Relaxed surfaces of Ba11In6O3 (I4/mcm)

Miller indices refer to the conventional cell with roughly a = 15.6 Å, c = 11.2 Å. A slab's termination, or an adsorbate's site, needn't be the most stable one. Unless it was free, the lattice is the bulk crystal's, which may come from another functional.

A (110) slab with Ba8O4 beyond the crystal's formula (Ba30In12O10), relaxed in r2SCAN:
52
Lattice="11.2101 0 0 5.6051 10.9477 0 0 0 27.6019" pbc="T T F"
Ba 11.21 5.474 7.838
Ba 2.719 2.733 8.293
Ba 8.491 2.733 8.293
Ba 8.491 8.215 8.293
Ba 13.929 8.215 8.293
Ba 5.605 0.062 8.458
O 8.585 5.474 8.514
O 13.836 5.474 8.514
Ba 5.605 10.886 8.458
O 2.803 0 8.555
O 8.408 0 8.555
Ba 5.605 5.474 8.688
In 11.21 2.622 10.913
In 5.605 2.734 10.873
In 5.605 8.214 10.873
In 11.21 8.326 10.913
Ba 2.803 0 11.124
Ba 8.408 0 11.124
Ba 8.94 5.474 11.057
Ba 13.48 5.474 11.057
In 5.605 5.474 12.361
O 2.803 0 13.801
O 8.408 0 13.801
Ba 11.21 0.496 13.801
Ba 3.354 2.74 13.801
Ba 7.856 2.74 13.801
In 11.21 4.039 13.801
In 11.21 6.908 13.801
Ba 7.856 8.208 13.801
Ba 14.564 8.208 13.801
Ba 11.21 10.451 13.801
In 5.605 5.474 15.241
Ba 2.803 0 16.478
Ba 8.408 0 16.478
Ba 8.94 5.474 16.545
Ba 13.48 5.474 16.545
In 11.21 2.622 16.689
In 5.605 2.734 16.729
In 5.605 8.214 16.729
In 11.21 8.326 16.689
Ba 5.605 5.474 18.914
O 2.803 0 19.047
O 8.408 0 19.047
Ba 5.605 0.062 19.144
O 8.585 5.474 19.088
O 13.836 5.474 19.088
Ba 5.605 10.886 19.144
Ba 2.719 2.733 19.309
Ba 8.491 2.733 19.309
Ba 8.491 8.215 19.309
Ba 13.929 8.215 19.309
Ba 11.21 5.474 19.763

A (110) slab with Ba14O8 beyond the crystal's formula (Ba58In24O20), relaxed in r2SCAN:
102
Lattice="12.2991 0 0 2.0815 19.9567 0 0 0 27.6019" pbc="T T F"
Ba 4.872 2.495 7.808
Ba 10.972 9.024 8.209
Ba 2.911 11.243 8.218
Ba 8.916 13.703 8.218
Ba 13.154 15.922 8.209
Ba 8.577 1.413 8.3
Ba 1.167 3.576 8.3
Ba 6.138 6.199 8.312
Ba 5.688 18.747 8.312
Ba 6.894 10.193 8.386
Ba 4.932 14.753 8.386
O 6.106 0.275 8.533
O 3.639 4.714 8.533
Ba 9.833 5.121 8.454
O 8.462 7.306 8.541
O 5.913 12.473 8.508
O 3.364 17.64 8.541
Ba 14.292 19.824 8.454
O 11.022 2.495 8.571
O 1.084 9.632 8.587
O 10.743 15.314 8.587
Ba 2.309 7.352 8.7
Ba 9.518 17.594 8.7
In 2.338 1.15 10.936
In 7.407 3.839 10.936
In 12.151 6.228 10.938
In 4.726 8.744 10.852
In 7.101 16.202 10.852
In 11.974 18.718 10.938
Ba 5.917 0.509 11.047
Ba 3.827 4.48 11.047
In 9.443 11.219 10.958
In 2.383 13.727 10.958
Ba 11.022 2.495 11.125
Ba 8.503 7.609 11.058
Ba 12.99 10.436 11.061
Ba 5.913 12.473 11.125
Ba 11.136 14.509 11.061
Ba 3.324 17.336 11.058
In 2.295 7.494 12.359
In 9.531 17.452 12.359
Ba 5.813 6.754 13.727
Ba 6.013 18.192 13.727
Ba 0.433 0.194 13.751
Ba 8.846 0.769 13.837
In 3.587 1.827 13.806
O 11.022 2.495 13.813
In 6.157 3.162 13.806
Ba 0.898 4.22 13.837
Ba 9.312 4.795 13.751
O 8.468 7.484 13.801
Ba 3.737 10.747 13.765
In 10.778 11.805 13.796
O 5.913 12.473 13.789
In 13.348 13.14 13.796
Ba 8.089 14.199 13.765
O 3.359 17.462 13.801
Ba 11.122 8.213 13.874
Ba 7.623 10.173 13.851
Ba 4.203 14.773 13.851
Ba 13.003 16.733 13.874
In 2.341 7.473 15.242
In 9.485 17.472 15.242
Ba 5.799 0.458 16.541
Ba 11.022 2.495 16.477
Ba 3.945 4.531 16.541
Ba 8.432 7.358 16.543
Ba 5.913 12.473 16.477
Ba 3.394 17.588 16.543
In 2.253 1.241 16.644
In 7.492 3.748 16.644
Ba 13.108 10.487 16.555
Ba 11.018 14.459 16.555
In 4.784 8.74 16.664
In 9.528 11.128 16.666
In 2.298 13.817 16.666
In 7.042 16.206 16.664
In 12.21 6.224 16.75
In 11.916 18.722 16.75
Ba 2.327 7.615 18.902
Ba 9.499 17.331 18.902
O 3.552 5.335 19.015
O 5.913 12.473 19.031
O 8.274 19.61 19.015
O 11.022 2.495 19.094
O 8.473 7.662 19.061
Ba 7.102 9.846 19.148
O 13.296 10.254 19.069
O 10.829 14.692 19.069
Ba 4.725 15.1 19.148
O 3.354 17.284 19.061
Ba 12.003 0.214 19.216
Ba 10.041 4.775 19.216
Ba 10.797 8.768 19.289
Ba 3.468 11.391 19.302
Ba 8.358 13.555 19.302
Ba 13.329 16.178 19.289
Ba 8.019 1.265 19.384
Ba 1.725 3.724 19.384
Ba 5.963 5.944 19.393
Ba 5.863 19.002 19.393
Ba 12.063 12.473 19.794

A (110) slab with Ba27In4O11 beyond the crystal's formula (Ba104In46O32), relaxed in r2SCAN:
182
Lattice="12.2991 0 0 2.0815 19.9567 0 0 0 38.5496" pbc="T T F"
Ba 12.352 12.458 7.364
Ba 4.827 2.496 7.791
Ba 5.092 14.442 7.872
Ba 13.267 16.315 7.894
Ba 3.523 10.847 8.022
Ba 1.107 3.572 8.29
Ba 7.325 9.964 8.273
Ba 5.36 18.729 8.261
Ba 8.563 1.623 8.358
Ba 9.858 5.262 8.407
Ba 6.162 6.176 8.422
O 5.742 12.205 8.447
Ba 9.19 18.013 8.44
O 6.11 0.325 8.509
Ba 11.126 8.981 8.466
O 13.308 10.398 8.486
Ba 9.03 13.823 8.514
O 11.441 14.523 8.467
O 3.084 17.74 8.519
Ba 12.052 0.064 8.636
O 10.961 2.69 8.613
O 3.621 4.813 8.566
Ba 2.494 7.078 8.61
O 8.463 7.546 8.598
In 6.95 16.17 10.6
In 4.748 8.766 10.829
In 11.847 18.574 10.752
In 2.264 1.14 10.926
In 12.231 6.283 10.856
In 7.389 3.879 10.985
In 9.642 11.284 11.011
Ba 5.91 12.333 11.042
Ba 3.252 17.199 11.021
Ba 5.82 0.57 11.084
Ba 3.808 4.399 11.135
Ba 13.29 10.69 11.068
Ba 11.588 14.494 11.06
Ba 10.989 2.722 11.199
Ba 8.504 7.602 11.169
In 9.445 17.319 12.095
In 2.326 7.538 12.262
Ba 8.111 14.188 13.604
Ba 5.973 18.178 13.631
Ba 0.4 0.182 13.743
Ba 8.829 0.732 13.685
O 11.002 2.479 13.837
Ba 0.92 4.227 13.841
Ba 5.776 6.746 13.763
Ba 11.205 8.279 13.782
O 5.871 12.465 13.773
O 3.316 17.391 13.755
In 3.586 1.817 13.873
In 6.15 3.15 13.879
Ba 9.302 4.842 13.88
O 8.47 7.519 13.857
Ba 7.623 10.206 13.859
Ba 3.771 10.691 13.893
In 10.845 11.851 13.865
Ba 4.232 14.699 13.873
Ba 12.93 16.758 13.872
In 13.405 13.161 13.993
In 9.411 17.427 15.043
In 2.323 7.472 15.174
Ba 5.905 0.426 16.532
Ba 10.985 2.454 16.478
Ba 8.471 7.514 16.53
Ba 5.963 12.501 16.523
In 6.983 16.157 16.495
Ba 3.371 17.458 16.481
In 2.335 1.204 16.592
In 7.366 3.78 16.641
Ba 3.841 4.542 16.587
In 12.119 6.219 16.607
In 4.838 8.756 16.634
Ba 13.117 10.436 16.618
In 9.575 11.193 16.621
Ba 10.982 14.516 16.577
In 11.947 18.749 16.56
In 2.289 13.759 16.703
Ba 2.328 7.487 18.833
Ba 9.469 17.445 18.773
Ba 1.153 3.744 19.248
Ba 13.197 16.22 19.25
Ba 5.78 18.721 19.25
O 8.217 19.936 19.244
Ba 14.362 19.953 19.248
Ba 8.552 1.242 19.253
O 11.012 2.479 19.263
O 3.595 4.989 19.275
Ba 9.745 4.989 19.275
Ba 6.037 6.234 19.302
O 8.478 7.499 19.286
Ba 10.938 8.736 19.296
O 1.055 9.999 19.306
Ba 7.209 9.982 19.301
Ba 3.492 11.214 19.3
O 5.934 12.466 19.289
Ba 8.374 13.716 19.3
Ba 4.636 14.968 19.275
O 10.785 14.968 19.275
O 3.338 17.469 19.261
Ba 4.863 2.491 19.717
Ba 12.102 12.49 19.777
In 6.983 16.176 21.847
In 2.353 1.223 21.916
In 7.37 3.759 21.943
In 12.124 6.198 21.909
In 11.996 18.742 21.929
Ba 8.454 19.499 21.932
Ba 11.018 2.464 22.019
Ba 3.349 5.436 21.962
In 4.856 8.774 21.958
Ba 1.286 9.552 22.017
In 9.624 11.186 21.99
Ba 10.589 15.419 21.972
Ba 3.309 17.434 22.026
Ba 8.504 7.524 22.071
Ba 5.9 12.477 22.068
In 2.289 13.779 22.055
In 4.867 2.506 23.375
In 12.16 12.508 23.506
In 8.166 16.775 24.557
O 11.019 2.459 24.693
Ba 10.188 5.136 24.669
Ba 6.27 5.752 24.709
In 1.04 6.828 24.671
O 8.487 7.499 24.712
In 3.604 8.162 24.676
Ba 8.641 13.177 24.678
Ba 5.04 15.236 24.676
In 10.726 18.084 24.685
Ba 5.501 19.244 24.657
Ba 13.948 19.729 24.69
Ba 8.284 1.699 24.767
Ba 1.415 3.232 24.786
Ba 6.791 9.796 24.806
O 5.955 12.544 24.795
O 3.4 17.47 24.777
Ba 10.661 9.246 24.864
Ba 3.299 11.757 24.918
Ba 13.46 15.747 24.946
In 4.864 2.44 26.287
In 12.126 12.616 26.454
Ba 10.985 2.376 27.38
Ba 3.383 5.58 27.415
Ba 8.501 7.257 27.351
Ba 1.37 9.408 27.465
Ba 6.019 12.736 27.528
Ba 9.983 15.441 27.489
Ba 3.362 17.602 27.507
In 11.929 18.651 27.539
Ba 8.281 19.245 27.482
In 12.101 6.1 27.565
In 4.926 8.838 27.624
In 2.442 1.213 27.721
In 7.258 3.695 27.693
In 9.724 11.361 27.797
In 2.322 13.765 27.949
Ba 4.697 2.9 29.94
O 8.529 7.289 29.937
Ba 7.438 9.914 29.913
O 11.026 2.433 29.951
O 3.569 5.165 29.984
O 1.08 9.653 30.04
O 6.188 12.195 30.031
Ba 12.541 16.112 30.036
Ba 8.363 0.997 30.083
Ba 1.028 3.802 30.128
Ba 9.631 4.716 30.143
Ba 12.381 11.922 30.11
O 10.13 15.412 30.083
O 3.529 17.73 30.102
O 8.263 19.537 30.063
Ba 10.926 8.355 30.192
Ba 12.165 0.014 30.276
Ba 6.083 6.406 30.26
Ba 3.912 11.206 30.288
Ba 5.749 19.088 30.527
Ba 8.304 13.62 30.655
Ba 4.18 15.493 30.678
Ba 2.364 7.482 30.759
Ba 9.219 17.478 31.186

A (110) slab with Ba16O6 beyond the crystal's formula (Ba60In24O18), relaxed in r2SCAN:
102
Lattice="12.2991 0 0 2.0815 19.9567 0 0 0 27.6019" pbc="T T F"
Ba 4.872 2.495 7.771
Ba 12.063 12.473 7.892
Ba 3.186 10.963 8.119
Ba 8.641 13.982 8.119
Ba 11.15 8.683 8.158
Ba 12.976 16.263 8.158
Ba 7.418 9.535 8.329
Ba 4.409 15.41 8.329
Ba 9.968 5.007 8.382
O 13.204 10.156 8.429
O 10.921 14.79 8.429
Ba 14.157 19.939 8.382
Ba 8.541 1.493 8.467
Ba 1.204 3.497 8.467
Ba 6.221 5.95 8.529
O 8.609 7.344 8.55
O 3.218 17.602 8.55
Ba 5.605 18.995 8.529
O 6.017 0.235 8.622
O 3.728 4.755 8.622
O 11.022 2.495 8.681
Ba 2.535 7.023 8.692
Ba 9.292 17.923 8.692
In 9.534 11.228 10.672
In 2.293 13.718 10.672
In 4.827 8.738 10.757
In 6.999 16.208 10.757
In 12.246 6.193 10.946
In 11.879 18.753 10.946
In 2.271 1.171 11.082
In 7.474 3.819 11.082
Ba 13.078 10.341 11.067
Ba 5.913 12.473 11.052
Ba 11.048 14.605 11.067
Ba 5.866 0.653 11.213
Ba 3.879 4.336 11.213
Ba 8.754 7.41 11.167
Ba 3.072 17.536 11.167
Ba 11.022 2.495 11.287
In 2.359 7.41 12.351
In 9.467 17.535 12.351
Ba 5.765 6.752 13.636
Ba 7.653 10.2 13.618
In 10.774 11.803 13.598
O 5.913 12.473 13.567
In 13.351 13.143 13.598
Ba 4.173 14.746 13.618
Ba 6.061 18.194 13.636
Ba 3.712 10.695 13.706
Ba 8.114 14.251 13.706
O 8.468 7.484 13.801
O 3.359 17.462 13.801
Ba 8.821 0.716 13.896
Ba 0.924 4.273 13.896
Ba 0.463 0.222 13.984
In 3.584 1.825 14.004
O 11.022 2.495 14.035
In 6.161 3.164 14.004
Ba 9.282 4.767 13.984
Ba 11.17 8.216 13.966
Ba 12.956 16.73 13.966
In 2.277 7.557 15.251
In 9.549 17.389 15.251
Ba 5.913 12.473 16.314
Ba 8.181 7.558 16.435
Ba 13.056 10.631 16.389
Ba 11.069 14.315 16.389
Ba 3.646 17.388 16.435
Ba 5.887 0.363 16.535
Ba 11.022 2.495 16.55
Ba 3.857 4.626 16.535
In 9.462 11.149 16.52
In 2.365 13.797 16.52
In 4.689 8.775 16.656
In 7.137 16.171 16.656
In 12.108 6.23 16.845
In 12.017 18.716 16.845
In 2.343 1.25 16.93
In 7.402 3.739 16.93
Ba 2.101 7.945 18.91
O 5.913 12.473 18.921
Ba 9.725 17.001 18.91
O 13.207 10.213 18.98
O 10.918 14.733 18.98
O 8.327 7.624 19.052
Ba 10.714 9.017 19.073
Ba 3.432 11.471 19.135
Ba 8.394 13.475 19.135
Ba 13.411 15.929 19.073
O 3.5 17.322 19.052
O 6.014 0.178 19.173
O 3.731 4.811 19.173
Ba 6.967 9.961 19.22
Ba 4.859 14.985 19.22
Ba 9.517 5.432 19.273
Ba 2.309 19.514 19.273
Ba 5.785 6.285 19.444
Ba 6.041 18.661 19.444
Ba 8.294 0.985 19.483
Ba 1.45 4.004 19.483
Ba 4.872 2.495 19.71
Ba 12.063 12.473 19.831

A (110) slab with Ba16O6 beyond the crystal's formula (Ba60In24O18), relaxed in r2SCAN:
102
Lattice="12.2991 0 0 2.0815 19.9567 0 0 0 27.6019" pbc="T T F"
Ba 12.373 11.91 7.263
Ba 4.864 2.373 7.784
Ba 8.204 13.343 8.047
Ba 13.577 16.295 8.123
Ba 1.355 3.804 8.293
Ba 5.989 6.004 8.278
Ba 3.669 11.359 8.315
Ba 5.58 18.806 8.278
Ba 9.821 4.963 8.358
Ba 10.743 8.663 8.405
O 1.077 10.012 8.395
Ba 12.113 0.275 8.507
Ba 8.487 1.414 8.469
O 3.76 4.655 8.497
Ba 7.135 9.691 8.496
O 5.998 12.381 8.517
O 3.467 17.333 8.541
O 6.024 0.1 8.576
O 10.933 2.519 8.602
O 8.475 7.395 8.576
Ba 2.253 7.702 8.608
Ba 4.796 15.032 8.577
Ba 9.278 17.786 8.638
In 9.545 11.101 10.841
In 2.354 13.791 10.844
In 11.947 18.672 10.808
In 2.29 1.224 10.938
In 12.216 6.242 10.86
In 4.759 8.686 10.877
In 7.109 16.175 10.885
In 7.402 3.737 11.006
Ba 13.116 10.523 10.979
Ba 11.073 14.387 11.037
Ba 3.861 4.487 11.102
Ba 5.792 0.466 11.16
Ba 11.055 2.674 11.207
Ba 8.408 7.314 11.169
Ba 6.033 12.467 11.16
Ba 3.318 17.534 11.174
In 2.314 7.499 12.341
In 9.543 17.385 12.34
Ba 8.82 0.713 13.721
Ba 11.206 8.248 13.725
Ba 7.66 10.172 13.711
Ba 3.7 10.699 13.735
In 10.783 11.825 13.726
In 13.352 13.141 13.724
Ba 0.427 0.254 13.843
O 11.018 2.506 13.836
O 8.468 7.484 13.801
O 5.917 12.462 13.766
Ba 4.209 14.714 13.759
Ba 12.935 16.732 13.788
O 3.359 17.462 13.801
Ba 6.081 18.192 13.813
In 3.583 1.826 13.878
In 6.152 3.142 13.876
Ba 0.936 4.268 13.867
Ba 9.275 4.796 13.891
Ba 5.729 6.72 13.877
Ba 8.115 14.254 13.881
In 2.322 7.469 15.26
In 9.474 17.539 15.262
Ba 10.902 2.501 16.441
Ba 8.527 7.654 16.433
Ba 5.88 12.294 16.395
Ba 11.143 14.502 16.442
Ba 3.399 17.391 16.428
Ba 13.074 10.48 16.5
Ba 5.862 0.58 16.565
Ba 3.819 4.445 16.623
In 9.533 11.23 16.596
In 12.176 6.282 16.725
In 4.719 8.725 16.742
In 2.346 13.744 16.664
In 11.907 18.749 16.717
In 2.282 1.177 16.757
In 7.39 3.867 16.761
In 7.07 16.252 16.794
Ba 2.383 7.266 18.994
O 8.46 7.572 19.026
O 6.002 12.449 19
O 10.911 14.867 19.026
Ba 9.739 17.138 18.964
Ba 14.221 19.892 19.025
O 10.937 2.587 19.085
Ba 9.8 5.276 19.106
O 13.175 10.313 19.105
Ba 8.448 13.553 19.133
Ba 4.822 14.693 19.095
O 3.25 17.591 19.061
O 3.559 4.955 19.207
Ba 6.192 6.305 19.197
Ba 7.114 10.004 19.243
Ba 0.967 3.609 19.287
Ba 10.946 8.964 19.324
Ba 3.281 11.163 19.309
Ba 13.437 16.118 19.324
Ba 5.44 18.629 19.479
Ba 8.731 1.625 19.555
Ba 12.071 12.595 19.818
Ba 4.562 3.057 20.338

A (110) slab with Ba6O4 beyond the crystal's formula (Ba28In12O10), relaxed in r2SCAN:
50
Lattice="11.2101 0 0 5.6051 10.9477 0 0 0 26.7477" pbc="T T F"
Ba 2.534 2.997 7.835
Ba 8.676 2.997 7.835
Ba 8.676 7.951 7.835
Ba 13.744 7.951 7.835
Ba 5.605 0.199 8.013
Ba 5.605 10.749 8.013
O 2.803 0 8.094
O 8.408 0 8.094
O 2.984 5.474 8.198
O 8.226 5.474 8.198
Ba 5.605 5.474 8.279
In 5.605 2.737 10.493
In 5.605 8.211 10.493
Ba 2.803 0 10.596
Ba 8.408 0 10.596
In 11.21 2.542 10.567
Ba 9.005 5.474 10.628
Ba 13.416 5.474 10.628
In 11.21 8.406 10.567
In 5.605 5.474 11.936
O 2.803 0 13.374
O 8.408 0 13.374
Ba 11.21 0.433 13.374
Ba 3.338 2.665 13.374
Ba 7.872 2.665 13.374
In 11.21 4.015 13.374
In 11.21 6.932 13.374
Ba 7.872 8.283 13.374
Ba 14.549 8.283 13.374
Ba 11.21 10.515 13.374
In 5.605 5.474 14.812
Ba 9.005 5.474 16.12
Ba 13.416 5.474 16.12
Ba 2.803 0 16.152
Ba 8.408 0 16.152
In 11.21 2.542 16.181
In 11.21 8.406 16.181
In 5.605 2.737 16.255
In 5.605 8.211 16.255
Ba 5.605 5.474 18.468
O 2.984 5.474 18.55
O 8.226 5.474 18.55
O 2.803 0 18.654
O 8.408 0 18.654
Ba 5.605 0.199 18.734
Ba 5.605 10.749 18.734
Ba 2.534 2.997 18.913
Ba 8.676 2.997 18.913
Ba 8.676 7.951 18.913
Ba 13.744 7.951 18.913

A (110) slab with Ba18O8 beyond the crystal's formula (Ba62In24O20), relaxed in r2SCAN:
106
Lattice="12.2991 0 0 2.0815 19.9567 0 0 0 32.1935" pbc="T T F"
Ba 1.198 9.662 8.06
Ba 4.861 2.583 10.128
Ba 11.934 12.703 10.115
O 13.206 10.298 10.314
Ba 6.166 6.165 10.544
Ba 8.395 1.21 10.65
Ba 1.225 3.655 10.633
Ba 3.556 11.475 10.641
Ba 8.247 13.586 10.554
Ba 13.362 16.255 10.585
Ba 5.815 18.878 10.594
Ba 9.905 4.82 10.679
Ba 10.651 8.714 10.657
Ba 7.037 9.891 10.681
Ba 12.223 0.047 10.762
O 5.967 0.332 10.818
O 8.326 7.608 10.835
O 5.897 12.583 10.84
O 10.788 14.949 10.809
Ba 4.712 15.125 10.775
O 11.078 2.55 10.857
O 3.687 4.865 10.91
Ba 9.592 17.223 10.943
O 3.336 17.511 10.853
Ba 2.523 7.168 11.035
Ba 13.113 10.435 13.118
In 9.522 11.178 13.14
In 7.443 3.767 13.223
In 12.147 6.23 13.152
In 4.776 8.765 13.203
In 2.272 13.813 13.154
In 7.071 16.22 13.192
In 11.934 18.705 13.157
In 2.313 1.227 13.265
Ba 5.846 0.507 13.409
Ba 8.403 7.426 13.446
Ba 10.997 14.517 13.37
Ba 3.385 17.542 13.437
Ba 11.014 2.491 13.466
Ba 3.922 4.478 13.47
Ba 5.94 12.473 13.454
In 2.3 7.535 14.644
In 9.484 17.499 14.653
Ba 11.196 8.226 16.03
In 10.785 11.802 15.964
In 13.341 13.113 15.972
Ba 4.191 14.736 16.046
Ba 0.445 0.232 16.147
Ba 8.824 0.746 16.077
O 11.027 2.468 16.111
Ba 0.929 4.263 16.094
Ba 9.3 4.782 16.123
O 8.468 7.484 16.097
Ba 7.635 10.186 16.07
Ba 3.707 10.705 16.099
O 5.908 12.499 16.082
Ba 8.111 14.221 16.116
Ba 12.971 16.706 16.065
O 3.359 17.462 16.097
Ba 6.046 18.218 16.128
In 3.594 1.855 16.221
In 6.15 3.166 16.229
Ba 5.739 6.741 16.163
In 2.336 7.433 17.549
In 9.533 17.425 17.541
Ba 10.995 2.494 18.74
Ba 8.532 7.542 18.747
Ba 13.013 10.489 18.723
Ba 5.921 12.476 18.728
Ba 5.938 0.45 18.824
Ba 11.089 14.461 18.784
Ba 3.333 17.382 18.756
In 2.323 13.741 18.929
In 2.364 1.154 19.039
In 12.159 6.202 18.991
In 4.788 8.737 19.042
In 9.492 11.201 18.97
In 7.083 16.219 19.036
In 11.946 18.704 19.001
In 7.413 3.79 19.053
Ba 3.822 4.533 19.075
Ba 2.113 7.8 21.158
O 13.248 10.102 21.283
O 5.857 12.418 21.336
O 3.381 17.413 21.34
Ba 9.425 17.701 21.25
O 6.147 0.018 21.385
O 11.038 2.384 21.353
O 8.609 7.359 21.358
O 10.968 14.636 21.375
Ba 4.712 14.92 21.432
Ba 14.305 19.799 21.419
Ba 9.898 5.077 21.512
Ba 6.284 6.254 21.536
Ba 7.03 10.147 21.515
Ba 8.54 13.757 21.544
Ba 8.688 1.381 21.639
Ba 1.08 3.493 21.552
Ba 10.769 8.802 21.649
Ba 3.411 11.313 21.561
Ba 13.201 16.046 21.6
Ba 5.654 18.669 21.609
O 3.729 4.669 21.879
Ba 5.002 2.265 22.078
Ba 12.074 12.385 22.065
Ba 3.438 5.305 24.133

A (110) slab with Ba27In4O11 beyond the crystal's formula (Ba104In46O32), relaxed in r2SCAN:
182
Lattice="12.2991 0 0 2.0815 19.9567 0 0 0 38.5496" pbc="T T F"
Ba 4.813 2.524 7.771
Ba 11.923 12.667 7.783
Ba 3.266 11.254 8.235
Ba 8.163 13.505 8.165
Ba 5.738 18.858 8.185
Ba 8.446 1.287 8.324
Ba 11.082 8.923 8.268
Ba 4.521 14.974 8.257
Ba 13.248 16.244 8.336
Ba 1.136 3.545 8.354
Ba 9.855 5.006 8.407
Ba 6.182 6.03 8.445
Ba 7.253 9.665 8.415
O 5.919 0.306 8.517
Ba 2.523 7.087 8.547
O 13.115 10.481 8.452
O 5.801 12.769 8.547
Ba 14.304 19.952 8.467
O 11.005 2.534 8.581
O 3.653 4.833 8.558
O 8.44 7.443 8.576
O 10.776 14.985 8.595
O 3.319 17.54 8.564
Ba 9.476 17.176 8.769
In 12.23 6.247 10.79
In 4.739 8.711 10.754
In 11.923 18.724 10.801
In 2.321 1.131 10.949
In 9.46 11.246 10.861
In 7.43 3.8 10.986
In 2.354 13.857 10.969
Ba 5.882 0.561 11.07
Ba 3.838 4.408 11.147
Ba 13.056 10.568 11.07
Ba 5.769 12.298 11.058
Ba 11.096 14.452 11.121
Ba 3.285 17.503 11.126
Ba 10.967 2.499 11.156
Ba 8.641 7.459 11.158
In 2.316 7.514 12.214
In 9.494 17.462 12.301
Ba 5.8 6.748 13.717
Ba 8.064 14.204 13.693
Ba 0.412 0.23 13.849
Ba 8.827 0.772 13.796
Ba 0.895 4.247 13.771
O 8.476 7.506 13.829
Ba 11.194 8.252 13.802
Ba 7.612 10.2 13.788
Ba 3.704 10.728 13.779
O 5.915 12.529 13.784
Ba 12.979 16.711 13.782
O 3.398 17.476 13.833
Ba 6.037 18.24 13.779
In 3.59 1.851 13.887
O 11.023 2.501 13.856
In 6.153 3.154 13.878
Ba 9.333 4.779 13.874
In 10.772 11.823 13.852
In 13.329 13.136 13.864
Ba 4.193 14.735 13.897
In 2.339 7.48 15.124
In 9.519 17.469 15.176
Ba 11.034 2.489 16.527
Ba 8.458 7.499 16.501
Ba 5.934 12.467 16.492
Ba 3.359 17.476 16.515
Ba 5.923 0.451 16.59
In 2.376 1.199 16.64
In 7.383 3.773 16.641
Ba 3.833 4.542 16.565
In 12.12 6.207 16.588
In 4.821 8.77 16.565
Ba 13.107 10.429 16.57
In 9.546 11.193 16.609
In 2.261 13.752 16.634
Ba 11.005 14.515 16.556
In 7.005 16.165 16.551
In 12 18.734 16.602
Ba 2.32 7.488 18.8
Ba 9.503 17.449 18.831
Ba 0.009 0.001 19.289
Ba 8.579 1.234 19.281
O 11.025 2.488 19.283
Ba 1.178 3.752 19.279
O 3.595 4.989 19.275
Ba 9.745 4.989 19.275
Ba 6.013 6.226 19.27
O 8.465 7.49 19.267
Ba 10.911 8.745 19.268
O 1.042 9.982 19.264
Ba 7.181 9.977 19.261
Ba 3.464 11.227 19.261
O 5.912 12.475 19.262
Ba 8.366 13.725 19.279
Ba 4.636 14.968 19.275
O 10.785 14.968 19.275
Ba 13.205 16.21 19.271
O 3.36 17.46 19.288
Ba 5.808 18.708 19.289
O 8.23 19.953 19.286
Ba 4.87 2.491 19.749
Ba 12.068 12.486 19.718
In 12.106 6.205 21.908
In 4.814 8.78 21.91
In 9.571 11.201 21.947
In 7.01 16.183 21.915
In 12.025 18.742 21.94
In 2.37 1.208 21.984
Ba 11.032 2.479 22.049
In 7.369 3.771 21.961
Ba 3.358 5.437 21.984
Ba 8.456 7.489 22.023
Ba 1.268 9.527 21.96
Ba 5.913 12.459 22.034
In 2.267 13.77 21.998
Ba 10.566 15.421 21.994
Ba 8.464 19.506 21.98
Ba 3.338 17.468 22.058
In 4.851 2.498 23.426
In 12.052 12.466 23.374
Ba 8.296 1.727 24.748
O 11.014 2.472 24.721
Ba 10.157 5.199 24.676
In 1.038 6.825 24.671
O 8.466 7.477 24.694
In 3.6 8.128 24.663
Ba 6.779 9.749 24.7
O 5.874 12.459 24.716
Ba 5.079 15.2 24.653
In 8.242 16.799 24.686
In 10.799 18.112 24.697
Ba 1.39 3.23 24.833
Ba 6.296 5.732 24.778
Ba 10.663 9.207 24.753
Ba 3.235 11.695 24.771
Ba 8.592 13.224 24.767
O 3.357 17.406 24.766
Ba 5.568 19.207 24.77
Ba 13.959 19.736 24.762
Ba 13.507 15.731 24.856
In 12.077 12.474 26.249
In 4.874 2.465 26.336
Ba 10.848 2.519 27.392
Ba 3.352 5.57 27.402
Ba 8.522 7.479 27.393
Ba 5.987 12.432 27.424
Ba 10.475 15.484 27.429
Ba 1.309 9.417 27.48
Ba 3.503 17.637 27.491
Ba 8.515 19.368 27.48
In 12.059 6.178 27.564
In 4.869 8.848 27.601
In 6.918 16.078 27.581
In 9.648 11.211 27.749
In 12.111 18.689 27.689
In 2.451 1.268 27.795
In 7.259 3.731 27.76
Ba 12.094 12.759 29.781
O 11.049 2.535 29.974
Ba 4.667 2.891 30.003
O 3.538 5.146 29.992
O 8.484 7.444 29.968
O 1.272 9.672 30.033
O 5.953 12.395 29.985
O 10.795 14.95 29.954
O 3.471 17.166 30.002
Ba 12.236 0.313 30.134
Ba 1.008 3.949 30.105
Ba 9.634 4.972 30.143
Ba 7.267 9.983 30.082
O 8.456 19.454 30.098
Ba 6.054 6.433 30.196
Ba 11.044 8.691 30.225
Ba 8.323 13.691 30.213
Ba 8.407 1.056 30.281
Ba 4.751 14.961 30.292
Ba 6.006 18.681 30.315
Ba 3.534 11.077 30.365
Ba 13.408 16.43 30.384
Ba 2.378 7.454 30.779
Ba 9.648 17.268 30.766
